Relaxed structures from a DFT study of the reaction H* + H* → H2(g) (recombinative desorption) with one atom from each of two neighbouring top atoms that aren't dimerised (GeH-H and GeH-H) on H-covered Si(001)-2×1

They can include metastable forms and reference structures, such as a clean host or a free molecule. Learned potentials proposed many of the starting structures, and made any amorphous part.

A slab (Ge2H50Si110), relaxed in r2SCAN+rVV10 with the first 64 atoms held:
162
Lattice="15.3748 0 0 0 15.3748 0 0 0 25" pbc="T T F"
H 1.922 0.789 6
H 5.766 0.789 6
H 9.609 0.789 6
H 13.453 0.789 6
H 1.922 3.055 6
H 5.766 3.055 6
H 9.609 3.055 6
H 13.453 3.055 6
H 1.922 4.633 6
H 5.766 4.633 6
H 9.609 4.633 6
H 13.453 4.633 6
H 1.922 6.899 6
H 5.766 6.899 6
H 9.609 6.899 6
H 13.453 6.899 6
H 1.922 8.476 6
H 5.766 8.476 6
H 9.609 8.476 6
H 13.453 8.476 6
H 1.922 10.742 6
H 5.766 10.742 6
H 9.609 10.742 6
H 13.453 10.742 6
H 1.922 12.32 6
H 5.766 12.32 6
H 9.609 12.32 6
H 13.453 12.32 6
H 1.922 14.586 6
H 5.766 14.586 6
H 9.609 14.586 6
H 13.453 14.586 6
Si 1.922 1.922 6.968
Si 5.766 1.922 6.968
Si 9.609 1.922 6.968
Si 13.453 1.922 6.968
Si 1.922 5.766 6.968
Si 5.766 5.766 6.968
Si 9.609 5.766 6.968
Si 13.453 5.766 6.968
Si 1.922 9.609 6.968
Si 5.766 9.609 6.968
Si 9.609 9.609 6.968
Si 13.453 9.609 6.968
Si 1.922 13.453 6.968
Si 5.766 13.453 6.968
Si 9.609 13.453 6.968
Si 13.453 13.453 6.968
Si 0 1.922 8.327
Si 3.844 1.922 8.327
Si 7.687 1.922 8.327
Si 11.531 1.922 8.327
Si 0 5.766 8.327
Si 3.844 5.766 8.327
Si 7.687 5.766 8.327
Si 11.531 5.766 8.327
Si 0 9.609 8.327
Si 3.844 9.609 8.327
Si 7.687 9.609 8.327
Si 11.531 9.609 8.327
Si 0 13.453 8.327
Si 3.844 13.453 8.327
Si 7.687 13.453 8.327
Si 11.531 13.453 8.327
Si 3.877 0 9.684
Si 7.653 0 9.683
Si 11.565 0 9.683
Si 15.342 0 9.684
Si 3.87 3.839 9.675
Si 7.667 3.848 9.692
Si 11.552 3.848 9.693
Si 15.348 3.839 9.675
Si 3.877 7.687 9.684
Si 7.653 7.687 9.686
Si 11.565 7.687 9.686
Si 15.342 7.687 9.684
Si 3.87 11.535 9.675
Si 7.667 11.527 9.693
Si 11.552 11.527 9.693
Si 15.348 11.535 9.675
Si 1.922 0 10.957
Si 9.609 0 10.954
Si 1.922 3.842 10.955
Si 9.609 3.878 11.004
Si 1.922 7.687 10.957
Si 9.609 7.687 10.962
Si 1.922 11.533 10.955
Si 9.609 11.497 11.005
Si 5.765 0 11.126
Si 13.453 0 11.126
Si 5.757 3.828 11.102
Si 13.461 3.828 11.103
Si 5.764 7.687 11.127
Si 13.454 7.687 11.127
Si 5.757 11.547 11.103
Si 13.461 11.547 11.103
Si 1.922 1.921 12.272
Si 9.609 1.923 12.275
Si 1.921 5.763 12.27
Si 9.609 5.821 12.344
Si 1.922 9.612 12.27
Si 9.609 9.554 12.344
Si 1.922 13.453 12.273
Si 9.609 13.452 12.275
Si 5.764 1.921 12.525
Si 13.454 1.921 12.525
Si 5.751 5.735 12.496
Si 13.468 5.735 12.496
Si 5.75 9.639 12.496
Si 13.468 9.639 12.495
Si 5.764 13.454 12.525
Si 13.454 13.454 12.525
Si 0.109 1.922 13.766
Si 3.734 1.922 13.766
Si 7.797 1.916 13.766
Si 11.421 1.916 13.766
Si 7.745 5.737 13.774
Si 11.473 5.737 13.774
Si 0.107 5.761 13.759
Si 3.736 5.761 13.759
Si 0.107 9.614 13.759
Si 3.736 9.614 13.759
Si 7.745 9.637 13.774
Si 11.473 9.637 13.774
Si 0.11 13.453 13.766
Si 3.734 13.453 13.767
Si 7.797 13.458 13.766
Si 11.421 13.458 13.766
Si 0.717 0 14.985
Si 3.126 0 14.985
Si 8.405 0 14.989
Si 10.813 0 14.989
Si 0.717 3.844 14.985
Si 3.125 3.844 14.985
Si 8.402 3.83 14.994
Si 10.816 3.831 14.994
Si 0.719 7.687 14.969
Si 3.124 7.687 14.969
Si 0.718 11.53 14.984
Si 3.126 11.53 14.985
Si 8.402 11.544 14.994
Si 10.816 11.544 14.994
Ge 7.552 7.687 15.133
Ge 11.665 7.687 15.133
H 6.13 7.687 15.715
H 13.086 7.687 15.718
H 8.513 7.687 16.322
H 10.701 7.687 16.32
H 0.182 0 16.379
H 3.661 0.001 16.379
H 7.868 -0.001 16.382
H 11.351 0.001 16.382
H 0.18 3.845 16.378
H 3.663 3.846 16.378
H 7.872 3.822 16.39
H 11.348 3.822 16.389
H 0.206 7.688 16.371
H 3.637 7.688 16.371
H 0.18 11.528 16.377
H 3.663 11.529 16.378
H 7.872 11.553 16.389
H 11.347 11.553 16.389
